Relaxed structures: amorphous In50Ga31W19 oxide

A learned potential made each cell by melting and quenching, and DFT then relaxed it at 0 K.

A cell of the glass, with its volume free (Ga11In17O63W7), relaxed in r2SCAN+rVV10:
98
Lattice="11.0565 0 0 0 11.0565 0 0 0 11.0565" pbc="T T T"
W 7.081 10.273 0.004
O 5.584 2.473 0.139
O 10.776 3.327 0.313
O 1.812 6.385 0.266
In 9.392 1.781 0.478
O 8.703 10.735 0.524
W 0.536 4.893 0.599
O 0.036 0.38 0.723
Ga 8.464 5.208 0.751
O 6.936 6.211 0.935
O 4.201 4.968 0.989
O 2.42 9.867 1.101
Ga 1.845 0.622 1.24
In 1.127 8.245 1.168
O 3.613 1.209 1.336
O 10.082 5.926 1.289
Ga 3.665 6.672 1.401
O 8.163 3.516 1.453
O 6.232 10.685 1.548
In 4.57 3.123 1.86
In 4.315 10.001 1.885
O 4.922 7.98 2.088
O 1.031 4.722 2.366
Ga 6.187 6.741 2.524
O 9.38 1.655 2.559
O 2.434 7.355 2.651
O 11.006 8.836 2.666
In 10.439 10.885 2.765
O 1.23 0.904 3.016
O 6.208 2.491 3.027
O 8.66 9.878 3.253
W 7.942 2.63 3.37
In 9.368 7.882 3.383
O 3.445 3.35 3.565
O 5.29 5.497 3.603
O 7.59 6.946 3.693
O 3.859 10.438 3.895
Ga 0.744 5.11 4.145
O 8.256 4.153 4.26
In 1.988 2.213 4.437
Ga 2.782 7.535 4.436
O 10.536 6.396 4.619
O 8.016 1.431 4.692
Ga 3.936 4.671 4.793
O 2.344 5.773 4.912
In 6.886 5.529 5.106
O 0.609 3.592 5.156
O 6.309 9.929 5.172
In 8.36 10.421 5.18
O 10.622 10.865 5.173
O 4.316 7.645 5.409
O 1.616 8.74 5.362
W 4.767 10.729 5.429
O 9.288 8.385 5.554
O 2.243 0.568 5.775
O 5.043 1.391 5.76
W 1.044 10.325 6.018
O 5.34 4.622 6.065
O 2.99 3.428 6.205
W 9.809 6.811 6.403
O 8.169 6.144 6.736
Ga 1.426 4.232 6.931
O 4.076 9.997 6.919
O 10.76 5.248 6.985
Ga 4.144 8.061 7.137
O 8.022 11.004 7.111
In 4.814 2.998 7.217
O 9.089 2.587 7.313
O 0.718 10.261 7.736
O 10.522 7.698 7.777
W 8.257 1.306 8.232
O 6.574 2.335 8.166
O 0.645 3.028 8.207
O 2.282 5.47 8.214
O 5.477 7.99 8.423
O 2.787 8.282 8.461
In 9.869 4.114 8.71
O 3.689 2.567 8.943
In 1.09 7.062 9.018
O 5.442 4.976 9.111
O 9.671 0.544 9.165
Ga 1.861 2.552 9.447
O 6.963 0.387 9.678
Ga 4.166 8.66 9.661
O 8.608 2.662 9.84
In 0.294 10.572 9.816
In 3.553 5.09 9.935
O 8.149 5.243 9.889
O 10.963 5.474 9.893
In 6.435 6.703 9.886
In 6.717 3.566 9.951
O 1.999 0.837 10.145
In 4.298 1.092 10.332
O 0.439 8.607 10.307
O 4.793 10.135 10.529
O 7.217 8.568 10.574
O 4.261 7.124 10.666
O 2.05 3.85 10.784

A cell of the glass, with its volume free (Ga11In19O66W7), relaxed in r2SCAN+rVV10:
103
Lattice="11.0162 0 0 0 11.0162 0 0 0 11.0162" pbc="T T T"
O 0.531 5.551 0.045
O 9.567 7.72 0.138
O 2.112 0.069 0.221
O 1.267 8.45 0.694
O 4.3 7.659 0.911
O 4.592 2.816 1.029
O 4.609 10.578 1.206
O 7.765 2.836 1.265
Ga 0.889 6.779 1.315
O 7.01 8.176 1.282
Ga 8.936 4.344 1.466
In 2.853 9.505 1.483
In 6.595 10.225 1.7
In 5.894 6.439 1.958
O 8.629 10.895 2.121
Ga 8.925 1.691 2.152
O 7.959 5.697 2.229
In 8.861 7.604 2.158
O 10.194 3.198 2.285
O 2.356 6.293 2.274
Ga 3.911 3.048 2.69
O 10.695 6.88 2.785
O 4.526 4.977 2.952
O 3.468 1.208 3.232
O 2.219 3.713 3.278
O 0.555 1.039 3.546
Ga 0.554 2.952 3.519
O 2.002 9.725 3.507
O 6.535 0.201 3.694
O 7.738 8.581 3.746
O 5.359 2.639 3.905
W 2.865 5.699 3.897
O 10.447 9.296 3.946
O 8.981 1.67 4.031
O 6.142 6.595 4.17
In 8.636 10.51 4.237
W 4.869 0.756 4.316
O 3.508 7.292 4.441
O 4.381 10.011 4.368
Ga 0.103 7.471 4.524
O 7.798 4.085 4.617
W 0.703 10.609 4.61
O 1.235 5.747 4.715
In 5.744 4.458 4.822
Ga 3.073 8.964 5.123
O 10.764 3.345 5.184
W 6.949 7.811 5.32
O 3.696 4.8 5.412
W 8.824 2.931 5.476
O 1.24 8.516 5.612
O 10.21 11.01 5.778
O 1.821 0.177 5.93
O 10.188 6.662 5.925
O 4.689 1.131 6.052
O 8.255 9.124 6.103
O 5.622 8.57 6.16
O 7.914 1.645 6.316
O 7.498 6.513 6.433
In 0.222 4.938 6.63
O 5.661 4.003 6.892
O 9.095 3.938 7.013
O 3.277 9.215 6.99
Ga 3.781 4.891 7.312
In 8.74 10.9 7.391
O 2.067 5.748 7.461
In 9.34 7.717 7.464
In 1.79 7.783 7.737
Ga 2.145 10.872 7.784
In 4.958 2.127 7.881
O 6.578 10.956 7.956
In 5.009 9.609 8.072
In 6.797 5.386 8.182
O 3.321 3.403 8.312
O 4.821 6.076 8.377
O 0.988 9.588 8.385
O 0.923 1.171 8.639
O 0.009 4.332 8.631
O 3.743 0.332 8.653
O 10.965 7.208 8.794
O 9.103 9.34 8.779
O 8.781 1.265 8.973
O 8.304 6.639 8.965
In 9.251 3.273 9.161
O 7.153 3.632 9.156
O 3.119 8.008 9.454
O 5.731 8.208 9.454
Ga 7.144 0.695 9.585
In 1.781 4.251 9.729
O 5.645 1.754 9.896
Ga 10.04 6.113 10.044
In 10.966 9.05 10.114
W 4.323 6.912 10.202
In 7.679 8.393 10.193
W 0.713 1.205 10.424
O 3.244 5.512 10.455
O 8.994 4.754 10.712
O 2.131 2.49 10.815
O 10.548 2.5 10.754
O 7.229 10.383 10.769
In 3.891 1.147 10.938
O 10.607 10.893 10.948
In 6.207 3.605 11.013
O 5.877 5.711 10.97

A cell of the glass, with its volume free (Ga12In18O66W7), relaxed in r2SCAN+rVV10:
103
Lattice="11.1418 0 0 0 11.1418 0 0 0 11.1418" pbc="T T T"
In 4.66 0.926 0.04
Ga 6.867 9.07 0.24
O 2.217 4.676 0.333
O 10.541 3.837 0.354
Ga 6.176 4.075 0.446
O 0.42 9.962 0.527
O 9.68 1.139 0.784
O 8.282 10.113 0.781
O 4.775 2.899 0.869
O 6.782 1.177 1.038
O 5.026 5.637 0.977
O 2.935 8.279 1.155
O 0.714 7.047 1.587
O 7.536 4.036 1.675
O 5.873 8.438 1.66
W 8.244 0.641 1.827
O 1.533 1.145 1.81
In 3.512 4.214 1.887
Ga 4.261 9.256 1.971
In 9.628 3.573 2.148
W 0.644 10.835 2.096
O 4.534 11.044 2.079
O 7.647 6.676 2.703
O 10.193 5.527 2.81
W 1.955 7.484 2.763
O 2.785 5.925 2.935
In 5.537 6.625 2.855
O 10.221 0.035 3
O 8.363 2.075 3.034
O 1.66 9.657 2.98
O 7.542 10.704 3.222
Ga 6.839 3.362 3.279
O 9.794 8.487 3.258
O 5.262 4.515 3.406
Ga 5.75 0.142 3.475
W 9.186 6.829 3.539
O 3.909 8.162 3.487
O 2.691 3.206 3.561
O 5.786 1.916 3.881
O 10.249 3.24 4.215
O 1.005 7.452 4.301
In 9.391 10.125 4.603
In 1.019 3.37 4.664
In 4.323 3.02 4.778
O 7.52 4.041 4.886
O 1.113 1.209 4.968
O 5.945 6.894 5.012
O 5.442 10.389 5.036
O 8.901 6.635 5.28
In 4.563 8.502 5.527
O 7.899 9.1 5.582
O 2.731 9.855 5.572
Ga 6.326 5.17 5.738
O 8.571 0.489 5.947
In 9.016 2.801 5.931
O 11.104 10.004 5.924
W 2.254 0.371 6.043
O 3.674 1.416 6.026
O 4.715 4.382 6.237
In 1.117 8.283 6.201
Ga 6.89 10.512 6.246
O 1.491 4.548 6.318
O 3.032 7.439 6.475
Ga 7.524 7.572 6.531
In 3.219 5.522 7.054
O 9.538 4.519 7.194
O 5.933 8.821 7.222
O 7.254 2.774 7.31
O 6.924 5.974 7.304
O 10.481 2.088 7.36
In 10.294 0.061 7.487
Ga 0.1 5.069 7.485
O 0.193 6.93 7.458
O 6.307 0.283 7.726
O 1.756 0.303 7.762
O 8.803 7.919 7.886
W 7.237 1.585 8.667
In 8.083 4.877 8.684
O 10.989 9.481 8.692
O 8.634 0.278 8.988
O 3.654 5.168 9.015
W 10.159 7.752 9.039
Ga 5.486 9.104 9.01
O 0.834 4.248 9.08
O 3.935 8.09 9.385
Ga 1.91 0.769 9.614
In 10.476 2.778 9.569
O 8.441 2.893 9.571
O 9.815 5.945 9.551
O 5.908 1.991 9.738
O 0.112 0.886 9.771
Ga 2.585 3.925 9.842
O 3.027 2.167 9.858
O 6.493 4.895 9.992
O 0.806 7.342 9.991
O 6.598 7.874 9.98
In 5.024 6.409 10.135
In 2.211 8.764 10.398
O 5.751 10.329 10.417
O 9.392 8.411 10.507
In 9.855 10.545 10.515
O 2.951 10.707 10.478
In 0.361 5.618 11.111

A cell of the glass, with its volume free (Ga11In19O66W7), relaxed in r2SCAN+rVV10:
103
Lattice="11.0673 0 0 0 11.0673 0 0 0 11.0673" pbc="T T T"
In 8.728 3.976 0.143
O 3.537 5.616 0.082
O 0.925 6.726 0.105
In 7.693 7.845 0.146
O 0.108 10.77 0.567
Ga 10.277 6.654 0.745
O 7.114 9.852 0.737
O 3.033 10.357 0.934
O 6.642 4.126 1.095
In 1.778 0.926 1.177
O 1.416 3.016 1.2
W 2.553 6.9 1.262
O 9.533 2.527 1.476
O 10.003 5.044 1.506
In 3.407 3.534 1.66
O 9.449 7.957 1.691
O 7.125 6.615 1.925
O 3.966 7.854 1.878
Ga 10.992 3.624 2.041
Ga 3.882 9.679 2.346
O 2.739 5.383 2.408
O 1.426 7.563 2.506
O 9.159 10.836 2.539
W 6.53 5.114 2.648
Ga 7.322 10.273 2.62
O 3.475 1.536 2.667
Ga 8.774 1.601 2.829
O 7.002 1.127 2.855
O 4.984 3.808 3.139
O 0.939 0.952 3.151
O 5.483 9.96 3.17
Ga 9.439 8.168 3.511
O 7.821 4.504 3.715
O 5.342 6.189 3.723
O 7.713 8.794 3.728
O 2.621 9.886 3.682
In 5.322 1.725 3.762
O 10.982 4.055 3.812
Ga 10.569 10.978 3.783
Ga 2.552 0.585 4.2
O 10.802 9.231 4.246
O 9.765 1.561 4.42
In 3.57 5.18 4.446
In 5.819 8.174 4.386
In 1.814 8.194 4.61
O 9.816 6.881 4.879
In 0.546 2.528 5.036
In 9.515 4.813 5.079
O 4.075 0.967 5.241
O 2.483 3.441 5.323
O 1.958 6.203 5.276
O 3.94 8.258 5.37
O 1.258 0.657 5.683
O 8.061 11.01 5.76
O 6.379 2.251 5.861
O 6.62 7.255 6.106
O 4.613 4.601 6.193
Ga 10.391 7.723 6.433
In 4.051 2.59 6.547
O 10.969 3.912 6.558
O 0.947 8.588 6.558
O 8.262 4.8 6.697
W 7.594 1.232 6.791
O 6.07 9.595 6.868
In 1.742 4.947 6.975
In 6.305 5.345 6.97
O 8.935 8.746 7.036
Ga 4.27 9.049 6.97
O 9.063 2.122 7.2
In 1.224 10.504 7.326
W 7.265 8.379 7.589
O 10.725 6.509 7.834
O 3.221 10.253 7.823
O 1.904 3.046 8.148
In 10.862 2.571 8.316
O 4.712 7.79 8.3
O 6.993 0.595 8.407
O 7.381 6.713 8.364
O 10.855 0.44 8.516
O 4.603 2.235 8.467
O 2.577 6.111 8.508
In 9.076 5.317 8.583
O 5.114 5.086 8.895
In 1.087 7.37 9.16
O 7.302 9.113 9.306
O 1.026 9.447 9.264
O 7.633 3.842 9.445
Ga 3.016 2.333 9.451
O 10.304 3.961 9.676
W 4.362 6.571 9.667
In 5.79 3.28 9.987
In 3.076 10.044 9.96
O 5.127 10.502 9.995
O 2.116 0.901 10.096
W 10.444 10.379 10.086
O 8.835 0.139 10.198
O 9.847 8.712 10.162
W 6.814 10.961 10.238
O 3.016 7.913 10.478
O 8.898 6.248 10.562
O 5.735 7.125 10.65
O 4.008 2.904 10.915
O 6.63 1.483 10.977

A cell of the glass, with its volume free (Ga12In18O66W7), relaxed in r2SCAN+rVV10:
103
Lattice="11.0686 0 0 0 11.0686 0 0 0 11.0686" pbc="T T T"
Ga 0.141 4.309 0.525
W 5.905 9.045 0.548
O 4.7 4.252 0.623
In 0.782 0.884 0.74
O 1.965 4.5 0.744
O 9.851 8.765 0.675
O 4.456 10.116 0.733
O 9.512 0.588 0.922
W 5.493 2.688 0.917
O 7.242 2.889 0.887
In 8.157 4.906 0.913
O 2.787 1.712 1.031
O 10.16 5.706 0.98
O 2.442 7.139 1.147
Ga 8.671 10.081 1.364
In 2.479 9.228 1.473
O 0.138 2.766 1.644
O 5.612 7.722 1.709
O 6.846 10.305 1.891
In 10.044 7.349 2.143
In 2.307 3.291 2.357
O 6.751 5.169 2.476
O 1.344 10.747 2.488
O 5.106 2.143 2.577
O 9.038 4.146 2.776
Ga 5.359 6.215 2.814
In 9.569 2.169 2.945
O 3.647 5.493 2.882
O 0.715 7.981 2.998
O 9.369 9.615 3.13
W 2.172 6.652 3.186
O 3.295 8.265 3.232
O 1.049 5.16 3.296
O 8.283 7.266 3.307
In 6.134 0.462 3.49
Ga 0.029 10.082 3.635
Ga 8.242 5.452 3.819
O 4.198 10.838 3.783
O 7.648 1.79 4.022
O 10.589 0.764 4.115
O 1.941 2.655 4.266
Ga 8.138 8.844 4.334
In 2.396 0.623 4.373
O 5.48 6.956 4.507
In 4.665 8.958 4.643
O 6.599 9.763 4.624
O 9.779 5.807 5.006
O 2.184 6.745 4.995
O 1.157 9.997 5.088
O 9.803 3.009 5.188
In 0.313 4.433 5.183
O 7.183 4.82 5.234
Ga 7.908 3.079 5.335
Ga 5.782 5.867 5.935
O 8.982 8.691 5.956
In 10.332 1.175 6.168
In 1.69 8.378 6.231
O 3.417 0.387 6.302
O 3.758 8.593 6.468
O 4.663 4.595 6.699
In 9.203 6.774 6.727
O 8.653 0.278 6.831
O 7.419 2.769 7.049
O 1.104 1.315 7.128
O 0.245 7.12 7.094
O 0.857 4.621 7.231
O 6.148 7.024 7.295
Ga 8.485 9.64 7.592
W 2.574 0.081 7.842
In 6.714 0.955 7.808
O 6.62 10.016 7.789
O 9.951 2.819 7.9
O 1.492 9.733 7.855
O 4.992 2.163 8.047
O 8.528 5.179 7.964
In 5.036 8.745 8.051
W 4.735 3.922 8.376
O 8.389 7.861 8.405
In 1.032 2.81 8.629
W 0.688 6.079 8.622
W 8.48 3.451 8.693
O 3.982 10.467 8.865
O 3.067 3.854 9.001
O 2.274 6.69 9.093
O 2.53 1.358 9.219
O 6.538 4.007 9.161
In 6.832 6.331 9.154
O 9.484 10.033 9.212
O 7.981 1.627 9.375
O 4.792 5.656 9.39
O 10.629 7.013 9.621
O 0.46 4.543 9.71
Ga 9.446 0.638 10.008
O 11.027 1.572 10.011
O 5.38 8.213 10.065
Ga 9.131 8.224 10.107
O 9.091 3.854 10.335
Ga 3.468 0.528 10.722
O 5.151 1.434 10.724
In 3.277 5.732 10.832
O 7.543 9.435 10.847
O 7.86 6.69 10.864
O 1.987 10.405 10.928

A cell of the glass, with its volume free (Ga11In19O66W7), relaxed in r2SCAN+rVV10:
103
Lattice="11.0431 0 0 0 11.0431 0 0 0 11.0431" pbc="T T T"
In 8.88 0.7 0.231
Ga 2.649 2.118 0.241
O 2.134 0.335 0.343
O 6.672 0.627 0.256
O 8.336 9.706 0.432
In 6.284 2.706 0.458
O 6.027 4.793 0.806
In 1.531 7.234 0.898
O 10.924 3.699 1.133
W 6.235 10.078 1.336
In 7.052 6.479 1.376
In 9.763 8.665 1.518
O 10.514 0.78 1.62
O 2.894 5.711 1.597
O 8.127 2.292 1.701
O 9.088 6.433 1.749
Ga 1.065 10.91 1.829
O 0.727 9.11 1.938
O 2.479 2.711 1.979
O 6.288 8.343 2
O 4.785 10.783 2.02
In 4.557 4.659 2.289
O 5.308 2.632 2.366
O 0.498 6.443 2.601
O 7.429 10.641 2.696
In 9.925 2.508 2.789
In 1.633 4.55 2.834
O 2.293 11.009 3.174
In 3.701 1.483 3.275
In 6.923 1.562 3.372
O 5.88 6.11 3.364
O 9.096 8.241 3.444
W 9.887 6.114 3.462
O 10.705 4.31 3.596
O 3.996 8.14 3.632
O 3.405 4.351 4.029
O 8.317 5.308 3.962
O 10.41 1.1 4.384
O 8.268 2.721 4.515
W 5.392 7.471 4.453
In 2.484 9.437 4.491
O 5.297 1.173 4.603
Ga 8.313 9.482 4.561
O 6.39 9.009 4.826
O 2.374 1.976 4.974
O 10.428 6.657 5.082
O 7.727 0.117 5.226
Ga 7.732 4.278 5.415
O 1.97 7.654 5.41
O 1.071 10.515 5.571
Ga 5.796 10.739 5.621
W 0.854 1.269 5.657
Ga 8.978 1.44 5.772
O 3.976 10.15 5.795
O 10.999 2.929 5.931
O 4.575 6.722 5.872
In 3.687 4.119 6.045
O 7.073 6.777 6.038
O 6.01 4.461 6.11
O 9.102 8.993 6.153
O 1.873 5.135 6.573
O 9.053 4.777 6.682
In 9.124 6.982 6.7
Ga 0.061 4.513 6.835
O 10.228 0.678 6.989
W 1.586 7.139 7.081
O 7.998 2.241 7.176
In 3.579 0.505 7.306
O 1.615 1.338 7.415
O 4.08 2.539 7.372
W 5.972 6.091 7.42
O 5.739 0.115 7.475
O 10.997 6.254 7.635
O 0.788 8.645 7.648
In 10.031 9.79 7.844
O 4.593 5.024 8.151
O 2.999 7.202 8.153
Ga 7.08 1.061 8.275
O 5.76 7.738 8.299
O 7.253 5.46 8.442
O 10.819 3.646 8.485
In 8.535 3.712 8.591
O 9.041 7.978 8.587
In 0.032 1.523 8.788
Ga 4.791 3.286 8.874
O 3.16 10.324 8.877
O 8.213 10.781 8.906
O 6.582 2.703 9.295
In 4.118 8.549 9.372
In 7.372 8.951 9.557
O 0.041 10.61 9.577
O 9.473 2.261 10.026
O 1.334 2.693 10.119
O 9.464 5.006 10.097
Ga 9.391 6.862 10.078
Ga 1.749 10.096 10.055
W 0.082 4.106 10.448
O 4.231 2.717 10.541
O 1.15 5.475 10.478
O 7.638 7.147 10.585
O 5.621 9.336 10.642
O 2.525 8.532 10.71
O 10.723 7.725 10.937
